Relaxed structures: Fm-3m LiBr(100) on Imma Zn2SnO4(001) [spinel (100)]

5 cells of LiBr(100) on 2 of Zn2SnO4(001), with [031] along [110]; the film is strained by +2.5% and −1.6% in the plane and −0.1% along its normal. The learned potential PET-MAD placed the film on the substrate, for up to three pairs of terminations. DFT then relaxed up to 6 Å on each side of the interface, with the rest of the substrate held and the rest of the film rigid, and the same atoms of each slab alone.

The interface (35 Br, 35 Li, 96 O, 24 Sn and 48 Zn atoms), relaxed in r2SCAN+rVV10:
238
Lattice="5.9844 6.236 0 -5.9844 6.236 0 0 0 57.6" pbc="T T F"
O -1.321 1.557 7.236
O 1.316 1.557 7.237
O -1.34 4.676 7.171
O 1.336 4.676 7.174
O -1.321 7.793 7.236
O 1.316 7.793 7.237
O -1.34 10.912 7.171
O 1.336 10.912 7.174
Sn -0.002 3.121 7.383
Sn -0.002 6.23 7.383
Sn -0.002 9.357 7.383
Sn -0.001 12.466 7.383
Zn -2.993 4.674 8.351
Zn 2.992 4.674 8.351
O -0.005 0.104 9.39
O -0.004 3.012 9.39
O -0.005 6.34 9.39
Zn -4.465 7.793 9.383
Zn -1.53 7.794 9.378
Zn 1.52 7.793 9.383
Zn 4.455 7.794 9.378
O -0.004 9.248 9.39
O -2.996 6.318 9.504
O 2.989 6.318 9.504
O -2.996 9.268 9.506
O 2.988 9.268 9.506
Zn 0 4.676 10.416
Zn -0.001 10.912 10.416
Sn -2.992 3.117 11.556
O -4.382 4.675 11.596
O -1.604 4.677 11.596
O 1.602 4.675 11.596
O 4.38 4.677 11.596
Sn -2.993 6.235 11.556
Sn 2.992 6.235 11.556
O -4.384 7.794 11.55
O -1.602 7.793 11.552
O 1.601 7.794 11.55
O 4.383 7.793 11.552
Sn -2.992 9.353 11.556
Zn 0 1.559 12.779
Zn 0 7.795 12.779
O -2.992 3.224 13.596
O 2.992 3.224 13.596
O -2.992 6.13 13.596
O 2.992 6.13 13.596
Zn -4.488 4.677 13.722
Zn -1.496 4.677 13.722
Zn 1.496 4.677 13.722
Zn 4.488 4.677 13.722
O 0 3.224 13.849
O 0 6.13 13.849
O 0 9.46 13.849
O 0 12.366 13.849
Zn -2.992 7.795 14.665
Zn 2.992 7.795 14.665
Sn 0 0 15.887
O -1.399 1.559 15.893
O 1.399 1.559 15.893
Sn 0 3.118 15.887
O -1.399 4.677 15.882
O 1.399 4.677 15.882
Sn 0 6.236 15.887
O -1.399 7.795 15.893
O 1.399 7.795 15.893
Sn 0 9.354 15.887
O -1.399 10.913 15.882
O 1.399 10.913 15.882
Zn -2.992 4.677 17.109
Zn 2.992 4.677 17.109
O 0 0.106 17.925
O 0 3.013 17.925
O 0 6.341 17.925
O 0 9.248 17.925
Zn -1.496 1.559 18.052
Zn 1.496 1.559 18.052
Zn -1.496 7.795 18.052
Zn 1.496 7.795 18.052
O -2.992 6.341 18.179
O 2.992 6.341 18.179
O -2.992 9.248 18.179
O 2.992 9.248 18.179
Zn 0 4.677 18.995
Zn 0 10.913 18.995
Sn -2.992 3.118 20.217
Sn 2.992 3.118 20.217
O -4.391 4.677 20.223
O -1.593 4.677 20.223
O 1.593 4.677 20.223
O 4.391 4.677 20.223
Sn -2.992 6.236 20.217
Sn 2.992 6.236 20.217
O -4.391 7.795 20.211
O -1.593 7.795 20.211
O 1.593 7.795 20.211
O 4.391 7.795 20.211
Zn 0 1.559 21.439
Zn 0 7.795 21.439
O -2.992 3.224 22.255
O 2.992 3.224 22.255
O -2.992 6.13 22.255
O 2.992 6.13 22.255
Zn -4.488 4.677 22.382
Zn -1.496 4.677 22.382
Zn 1.496 4.677 22.382
Zn 4.488 4.677 22.382
O 0 3.224 22.509
O 0 6.13 22.509
O 0 9.46 22.509
O 0 12.366 22.509
Zn -2.992 7.795 23.325
Zn 2.992 7.795 23.325
Sn 0 0 24.547
Sn 0 3.118 24.547
O -1.399 4.677 24.541
O 1.399 4.677 24.541
Sn 0 6.236 24.547
Sn 0 9.354 24.547
O -1.399 10.913 24.541
O 1.399 10.913 24.541
O -1.399 1.559 24.553
O 1.399 1.559 24.553
O -1.399 7.795 24.553
O 1.399 7.795 24.553
Zn -2.992 4.677 25.769
Zn 2.992 4.677 25.769
O 0.003 0.114 26.578
O -0.001 3.004 26.577
O 0 6.344 26.583
O 0.005 9.25 26.584
Zn -4.465 7.8 26.693
Zn -1.479 7.803 26.716
Zn 1.483 7.792 26.713
Zn 4.469 7.791 26.695
O -2.957 6.345 26.82
O 2.959 6.339 26.828
O 2.961 9.244 26.822
O -2.959 9.255 26.829
Zn -0.003 4.667 27.637
Zn 0.01 10.926 27.648
O -4.319 7.804 28.802
O 4.323 7.789 28.808
O -4.38 4.7 28.861
O -1.594 4.651 28.858
O 1.584 4.657 28.86
O 4.4 4.703 28.864
Sn -2.953 6.228 28.852
Sn 2.956 6.217 28.861
O -1.568 7.808 28.939
Sn -2.953 9.376 28.864
Sn 2.952 9.364 28.853
O 1.571 7.788 28.955
Zn 0.003 1.559 29.894
Zn -0.013 7.811 30.313
O -3.011 3.253 30.901
O 3.01 3.301 30.908
O -2.937 6.104 30.891
O 2.963 6.051 30.909
Zn -1.36 4.557 30.999
Zn 1.313 4.574 30.998
Zn -1.301 11.033 31.015
O -0.02 3.086 31.108
Zn -4.575 4.786 31.068
O -5.918 6.251 31.081
O -0.043 6.067 31.321
O 0.038 9.536 31.333
Zn 2.651 7.773 31.635
Zn -2.711 7.811 31.663
Li 0.069 1.48 32.367
Li -0.31 6.101 33.2
Li 0.201 9.648 33.247
Br -3.283 4.803 33.832
Br 1.774 7.516 33.868
Br -1.986 8.277 33.901
Br 4.987 5.871 34.016
Br 0.464 3.68 34.126
Li 2.904 4.512 34.411
Li -1.982 2.838 34.497
Li -3.321 4.959 36.645
Li 5.256 5.996 36.736
Br -0.799 6.047 36.808
Br -4.416 7.32 36.849
Br 0.35 9.736 36.782
Br -2.03 2.301 36.869
Li 0.413 3.555 36.871
Br 2.782 4.81 36.878
Li 1.503 7.349 36.994
Li -1.988 8.38 36.99
Li -2.017 2.303 39.562
Br 0.377 3.551 39.562
Br -3.214 4.798 39.562
Li 2.77 4.798 39.562
Li -0.82 6.045 39.562
Br 5.164 6.045 39.562
Li -4.411 7.292 39.562
Br 1.574 7.292 39.562
Br -2.017 8.539 39.562
Li 0.377 9.787 39.562
Br -2.017 2.303 42.281
Li 0.377 3.551 42.281
Li -3.214 4.798 42.281
Br 2.77 4.798 42.281
Br -0.82 6.045 42.281
Li 5.164 6.045 42.281
Br -4.411 7.292 42.281
Li 1.574 7.292 42.281
Li -2.017 8.539 42.281
Br 0.377 9.787 42.281
Li -2.017 2.303 45
Br 0.377 3.551 45
Br -3.214 4.798 45
Li 2.77 4.798 45
Li -0.82 6.045 45
Br 5.164 6.045 45
Li -4.411 7.292 45
Br 1.574 7.292 45
Br -2.017 8.539 45
Li 0.377 9.787 45
Br -2.016 2.303 47.676
Br 2.772 4.797 47.676
Br -0.819 6.045 47.676
Br -4.41 7.292 47.676
Br 0.378 9.786 47.676
Li 0.388 3.56 47.759
Li -3.203 4.808 47.759
Li 5.175 6.055 47.759
Li 1.585 7.302 47.759
Li -2.006 8.549 47.759
Li -2.017 2.307 50.234
Li 2.771 4.802 50.234
Li -0.82 6.049 50.234
Li -4.41 7.296 50.234
Li 0.377 9.79 50.234
Br 0.376 3.548 50.467
Br -3.214 4.796 50.467
Br 5.164 6.043 50.467
Br 1.573 7.29 50.467
Br -2.017 8.537 50.467

The strained slab of Fm-3m LiBr(100) alone (35 Br and 35 Li atoms), relaxed in r2SCAN+rVV10:
70
Lattice="5.9844 6.236 0 -5.9844 6.236 0 0 0 30.24" pbc="T T F"
Br 0.379 3.551 6.933
Br -3.215 4.796 6.938
Br 5.167 6.048 6.94
Br 1.578 7.292 6.934
Br -2.013 8.544 6.938
Li -2.028 2.312 7.172
Li 2.756 4.811 7.175
Li -0.826 6.052 7.177
Li -4.414 7.311 7.179
Li 0.374 9.796 7.176
Li 0.378 3.556 9.633
Li -3.216 4.805 9.633
Li 5.155 6.062 9.612
Li 1.569 7.301 9.635
Li -2.014 8.55 9.631
Br -2.016 2.306 9.727
Br 2.77 4.8 9.727
Br -0.823 6.046 9.729
Br -4.412 7.294 9.729
Br 0.374 9.788 9.728
Li -2.018 2.307 12.403
Br 0.376 3.554 12.403
Br -3.215 4.801 12.403
Li 2.77 4.801 12.403
Li -0.821 6.048 12.403
Br 5.164 6.048 12.403
Li -4.411 7.295 12.403
Br 1.573 7.295 12.403
Br -2.018 8.543 12.403
Li 0.376 9.79 12.403
Br -2.018 2.307 15.122
Li 0.376 3.554 15.122
Li -3.215 4.801 15.122
Br 2.77 4.801 15.122
Br -0.821 6.048 15.122
Li 5.164 6.048 15.122
Br -4.411 7.295 15.122
Li 1.573 7.295 15.122
Li -2.018 8.543 15.122
Br 0.376 9.79 15.122
Li -2.018 2.307 17.841
Br 0.376 3.554 17.841
Br -3.215 4.801 17.841
Li 2.77 4.801 17.841
Li -0.821 6.048 17.841
Br 5.164 6.048 17.841
Li -4.411 7.295 17.841
Br 1.573 7.295 17.841
Br -2.018 8.543 17.841
Li 0.376 9.79 17.841
Br -2.016 2.306 20.517
Br 2.771 4.801 20.517
Br -0.819 6.048 20.517
Br -4.41 7.295 20.517
Br 0.377 9.789 20.517
Li 0.387 3.564 20.6
Li -3.204 4.811 20.6
Li 5.175 6.058 20.6
Li 1.584 7.305 20.6
Li -2.007 8.552 20.6
Li -2.017 2.311 23.075
Li 2.77 4.805 23.075
Li -0.82 6.052 23.075
Li -4.411 7.299 23.075
Li 0.377 9.794 23.075
Br 0.376 3.552 23.307
Br -3.215 4.799 23.307
Br 5.163 6.046 23.307
Br 1.573 7.293 23.307
Br -2.018 8.54 23.307

The interface (35 Br, 35 Li, 96 O, 24 Sn and 48 Zn atoms), relaxed in r2SCAN+rVV10:
238
Lattice="5.9844 6.236 0 -5.9844 6.236 0 0 0 57.6" pbc="T T F"
Zn -3.006 4.676 7.096
Zn 2.978 4.676 7.096
O -0.004 0.123 7.345
O -0.002 2.992 7.346
O -0.004 6.359 7.345
O -0.002 9.228 7.346
Zn -1.316 1.558 7.481
Zn 1.309 1.557 7.487
O -2.995 6.438 7.534
O 2.989 6.438 7.534
Zn -1.316 7.794 7.481
Zn 1.309 7.793 7.487
O -2.995 9.149 7.533
O 2.989 9.149 7.533
Zn -0.003 4.676 8.21
Zn -0.003 10.912 8.21
O -4.354 4.675 9.57
O -1.631 4.677 9.573
O 1.63 4.675 9.57
O 4.353 4.677 9.573
Sn -2.993 6.254 9.644
Sn 2.992 6.254 9.644
O -4.377 7.794 9.646
O -1.608 7.794 9.647
O 1.607 7.794 9.646
O 4.376 7.794 9.647
Sn -2.992 9.334 9.643
Sn 2.992 9.334 9.643
Zn 0.001 1.558 10.845
Zn 0.001 7.794 10.845
O -2.993 3.232 11.677
O 2.992 3.232 11.677
O -2.993 6.123 11.677
O 2.992 6.123 11.677
Zn -4.488 4.677 11.771
Zn -1.496 4.677 11.771
Zn 1.496 4.677 11.771
Zn 4.488 4.677 11.771
O 0 3.224 11.898
O 0 6.13 11.898
O 0 9.46 11.898
O 0 12.366 11.898
Zn -2.992 7.795 12.714
Zn 2.992 7.795 12.714
Sn 0 0 13.936
O -1.399 1.559 13.942
O 1.399 1.559 13.942
Sn 0 3.118 13.936
O -1.399 4.677 13.93
O 1.399 4.677 13.93
Sn 0 6.236 13.936
O -1.399 7.795 13.942
O 1.399 7.795 13.942
Sn 0 9.354 13.936
O -1.399 10.913 13.93
O 1.399 10.913 13.93
Zn -2.992 4.677 15.158
Zn 2.992 4.677 15.158
O 0 0.106 15.974
O 0 3.013 15.974
O 0 6.341 15.974
O 0 9.248 15.974
Zn -1.496 1.559 16.101
Zn 1.496 1.559 16.101
Zn -1.496 7.795 16.101
Zn 1.496 7.795 16.101
O -2.992 6.341 16.228
O 2.992 6.341 16.228
O -2.992 9.248 16.228
O 2.992 9.248 16.228
Zn 0 4.677 17.044
Zn 0 10.913 17.044
Sn -2.992 3.118 18.266
Sn 2.992 3.118 18.266
O -4.391 4.677 18.271
O -1.593 4.677 18.271
O 1.593 4.677 18.271
O 4.391 4.677 18.271
Sn -2.992 6.236 18.266
Sn 2.992 6.236 18.266
O -4.391 7.795 18.26
O -1.593 7.795 18.26
O 1.593 7.795 18.26
O 4.391 7.795 18.26
Zn 0 1.559 19.488
Zn 0 7.795 19.488
O -2.992 3.224 20.304
O 2.992 3.224 20.304
O -2.992 6.13 20.304
O 2.992 6.13 20.304
Zn -4.488 4.677 20.431
Zn -1.496 4.677 20.431
Zn 1.496 4.677 20.431
Zn 4.488 4.677 20.431
O 0 3.224 20.558
O 0 6.13 20.558
O 0 9.46 20.558
O 0 12.366 20.558
Zn -2.992 7.795 21.374
Zn 2.992 7.795 21.374
Sn 0 0 22.596
O -1.399 1.559 22.601
O 1.399 1.559 22.601
Sn 0 3.118 22.596
O -1.399 4.677 22.59
O 1.399 4.677 22.59
Sn 0 6.236 22.596
O -1.399 7.795 22.601
O 1.399 7.795 22.601
Sn 0 9.354 22.596
O -1.399 10.913 22.59
O 1.399 10.913 22.59
Zn -2.992 4.677 23.817
Zn 2.992 4.677 23.817
O 0 0.106 24.634
O 0 3.013 24.634
O 0 6.341 24.634
O 0 9.248 24.634
Zn -1.496 1.559 24.761
Zn 1.496 1.559 24.761
Zn -1.496 7.795 24.761
Zn 1.496 7.795 24.761
O -2.992 6.341 24.887
O 2.992 6.341 24.887
O -2.992 9.248 24.887
O 2.992 9.248 24.887
Zn 0 4.677 25.704
Zn 0 10.913 25.704
Sn 3.003 3.139 26.92
O -4.39 4.663 26.938
O -1.609 4.67 26.913
O 1.601 4.694 26.929
O 4.404 4.689 26.945
Sn -3 6.23 26.909
Sn 3.002 6.232 26.924
O -4.368 7.798 26.898
O -1.602 7.801 26.915
O 1.592 7.784 26.909
O 4.385 7.783 26.893
Sn 2.984 9.339 26.924
Zn 0.006 1.488 28.07
Zn -0.002 7.822 28.129
O -2.987 6.12 28.938
O -3.003 3.165 28.967
O 0.02 3.224 28.995
O 3.016 3.278 28.951
Zn -1.501 4.674 29.016
O 3.003 6.147 28.976
Zn 1.503 4.754 29.1
Zn 1.509 10.853 29.114
Zn 4.501 4.707 29.197
O -0.046 6.182 29.208
O 0.069 12.351 29.202
O -0.002 9.417 29.28
Zn -2.932 7.818 29.887
Zn 2.979 7.755 30.11
Sn 0.002 3.077 30.977
O -1.442 4.558 31.119
O -1.265 1.524 31.178
O 1.49 1.649 31.182
O 1.221 4.668 31.195
Sn -0.153 6.2 31.24
Sn -5.822 6.252 31.244
O -1.474 7.828 31.324
Sn 0.007 9.344 31.32
O 1.463 10.858 31.265
O -1.219 10.985 31.351
O 1.319 7.699 31.452
Li -2.926 4.383 32.287
Li -2.997 8.21 32.65
Li 1.711 7.358 33.425
Br -0.734 5.879 33.873
Br -5.094 6.681 33.89
Br 0.059 9.35 34.003
Br -2.249 2.349 34.107
Br 2.464 4.134 34.128
Li 4.688 5.296 34.345
Li 0.082 3.323 34.564
Li 3.546 8.285 36.837
Li 2.492 4.349 36.87
Br 4.848 5.642 36.876
Br 1.282 6.91 36.895
Br -2.325 8.117 36.941
Br 0.065 3.155 36.999
Br -3.531 4.467 36.953
Li 0.104 9.32 37.042
Li -1.164 5.78 37.069
Li -4.65 6.825 37.067
Li 0.067 3.165 39.659
Li -3.523 4.412 39.659
Br 2.461 4.412 39.659
Br -1.13 5.66 39.659
Li 4.855 5.66 39.659
Br -4.72 6.907 39.659
Li 1.264 6.907 39.659
Li -2.327 8.154 39.659
Br 3.658 8.154 39.659
Br 0.067 9.401 39.659
Br 0.067 3.165 42.378
Br -3.523 4.412 42.378
Li 2.461 4.412 42.378
Li -1.13 5.66 42.378
Br 4.855 5.66 42.378
Li -4.72 6.907 42.378
Br 1.264 6.907 42.378
Br -2.327 8.154 42.378
Li 3.658 8.154 42.378
Li 0.067 9.401 42.378
Li 0.067 3.165 45.098
Li -3.523 4.412 45.098
Br 2.461 4.412 45.098
Br -1.13 5.66 45.098
Li 4.855 5.66 45.098
Br -4.72 6.907 45.098
Li 1.264 6.907 45.098
Li -2.327 8.154 45.098
Br 3.658 8.154 45.098
Br 0.067 9.401 45.098
Br 0.069 3.165 47.773
Br -3.522 4.412 47.773
Br 4.856 5.659 47.773
Br 1.266 6.907 47.773
Br -2.325 8.154 47.773
Li 2.472 4.422 47.857
Li -1.118 5.67 47.857
Li -4.709 6.917 47.857
Li 3.669 8.164 47.857
Li 0.078 9.411 47.857
Li 0.068 3.169 50.331
Li -3.523 4.416 50.331
Li 4.855 5.663 50.331
Li 1.265 6.911 50.331
Li -2.326 8.158 50.331
Br 2.461 4.41 50.564
Br -1.13 5.658 50.564
Br -4.721 6.905 50.564
Br 3.658 8.152 50.564
Br 0.067 9.399 50.564
